Relaxed surfaces of Al2ReSi6W8 (I4mm)

Miller indices refer to the conventional cell with roughly a = 3.2 Å, c = 48.0 Å. A slab's termination, or an adsorbate's site, needn't be the most stable one. Unless it was free, the lattice is the bulk crystal's, which may come from another functional.

A (001) slab (Al2ReSi6W8), relaxed in RPBE with the first 9 atoms held:
17
Lattice="3.2177 0 0 0 3.2177 0 0 0 37.4418" pbc="T T F"
Al 0 0 6.186
Re 1.609 1.609 7.627
Si 0 0 8.822
Si 1.609 1.609 10.157
W 0 0 11.479
Si 1.609 1.609 12.795
Si 0 0 14.164
W 1.609 1.609 15.437
W 0 0 17.075
W 1.609 1.609 18.64
W 0 0 20.19
W 1.609 1.609 21.849
Si 0 0 23.106
Si 1.609 1.609 24.523
W 0 0 25.811
W 1.609 1.609 27.388
Al 0 0 28.77

A (001) slab with H added as an adsorbate (Al8HRe4Si24W32), relaxed in RPBE with the first 32 atoms held:
69
Lattice="6.4354 0 0 0 6.4354 0 0 0 37.4418" pbc="T T F"
Al 0 0 6.177
Al 3.218 0 6.177
Al 0 3.218 6.177
Al 3.218 3.218 6.177
W 1.609 1.609 7.559
W 4.827 1.609 7.559
W 1.609 4.827 7.559
W 4.827 4.827 7.559
W 0 0 9.136
W 3.218 0 9.136
W 0 3.218 9.136
W 3.218 3.218 9.136
Si 1.609 1.609 10.429
Si 4.827 1.609 10.429
Si 1.609 4.827 10.429
Si 4.827 4.827 10.429
Si 0 0 11.828
Si 3.218 0 11.828
Si 0 3.218 11.828
Si 3.218 3.218 11.828
W 1.609 1.609 13.093
W 4.827 1.609 13.093
W 1.609 4.827 13.093
W 4.827 4.827 13.093
W 0 0 14.75
W 3.218 0 14.75
W 0 3.218 14.75
W 3.218 3.218 14.75
W 1.609 1.609 16.301
W 4.827 1.609 16.301
W 1.609 4.827 16.301
W 4.827 4.827 16.301
W 0 0 17.863
W 3.218 0 17.863
W 0 3.218 17.863
W 3.218 3.218 17.862
W 1.609 1.609 19.505
W 4.826 1.609 19.505
W 1.609 4.826 19.505
W 4.826 4.826 19.505
Si 0 0 20.775
Si 3.218 0 20.775
Si 0 3.218 20.775
Si 3.218 3.218 20.776
Si 1.609 1.609 22.147
Si 4.827 1.609 22.147
Si 1.609 4.827 22.147
Si 4.827 4.827 22.147
W 0 0 23.466
W 3.218 0 23.464
W 0 3.218 23.464
W 3.218 3.218 23.468
Si 1.605 1.605 24.784
Si 4.83 1.605 24.784
Si 1.605 4.83 24.784
Si 4.83 4.83 24.784
Si 3.218 0 26.116
Si 0 3.218 26.116
Si 3.218 3.218 26.122
Si 0 0 26.161
Re 1.602 1.602 27.31
Re 4.833 1.602 27.31
Re 1.602 4.833 27.31
Re 4.833 4.833 27.31
Al 3.218 0 28.73
Al 0 3.218 28.73
Al 3.218 3.218 28.732
Al 0 0 28.995
H 0 0 30.601

A (001) slab with H added as an adsorbate (Al8HRe4Si24W32), relaxed in RPBE with the first 36 atoms held:
69
Lattice="6.4354 0 0 0 6.4354 0 0 0 37.4418" pbc="T T F"
Al 0 0 6.186
Al 3.218 0 6.186
Al 0 3.218 6.186
Al 3.218 3.218 6.186
Re 1.609 1.609 7.627
Re 4.827 1.609 7.627
Re 1.609 4.827 7.627
Re 4.827 4.827 7.627
Si 0 0 8.822
Si 3.218 0 8.822
Si 0 3.218 8.822
Si 3.218 3.218 8.822
Si 1.609 1.609 10.157
Si 4.827 1.609 10.157
Si 1.609 4.827 10.157
Si 4.827 4.827 10.157
W 0 0 11.479
W 3.218 0 11.479
W 0 3.218 11.479
W 3.218 3.218 11.479
Si 1.609 1.609 12.795
Si 4.827 1.609 12.795
Si 1.609 4.827 12.795
Si 4.827 4.827 12.795
Si 0 0 14.164
Si 3.218 0 14.164
Si 0 3.218 14.164
Si 3.218 3.218 14.164
W 1.609 1.609 15.437
W 4.827 1.609 15.437
W 1.609 4.827 15.437
W 4.827 4.827 15.437
W 0 0 17.075
W 3.218 0 17.075
W 0 3.218 17.075
W 3.218 3.218 17.075
W 1.609 1.609 18.637
W 4.827 1.609 18.637
W 1.609 4.827 18.637
W 4.827 4.827 18.638
W 0 0 20.187
W 3.218 0 20.187
W 0 3.218 20.187
W 3.218 3.218 20.187
W 1.609 1.609 21.843
W 4.827 1.609 21.844
W 1.609 4.827 21.844
W 4.827 4.827 21.847
Si 0.002 0.002 23.105
Si 3.215 0.002 23.105
Si 0.002 3.215 23.105
Si 3.215 3.215 23.105
Si 1.609 1.609 24.518
Si 4.827 1.609 24.52
Si 1.609 4.827 24.52
Si 4.827 4.827 24.509
W 0.006 0.006 25.803
W 3.211 0.006 25.803
W 0.006 3.211 25.803
W 3.211 3.211 25.803
W 4.827 4.827 27.305
W 4.827 1.609 27.387
W 1.609 4.827 27.387
W 1.609 1.609 27.502
Al 3.271 3.271 28.752
Al 6.382 3.271 28.752
Al 3.271 6.382 28.752
Al 6.382 6.382 28.752
H 1.609 1.609 29.267
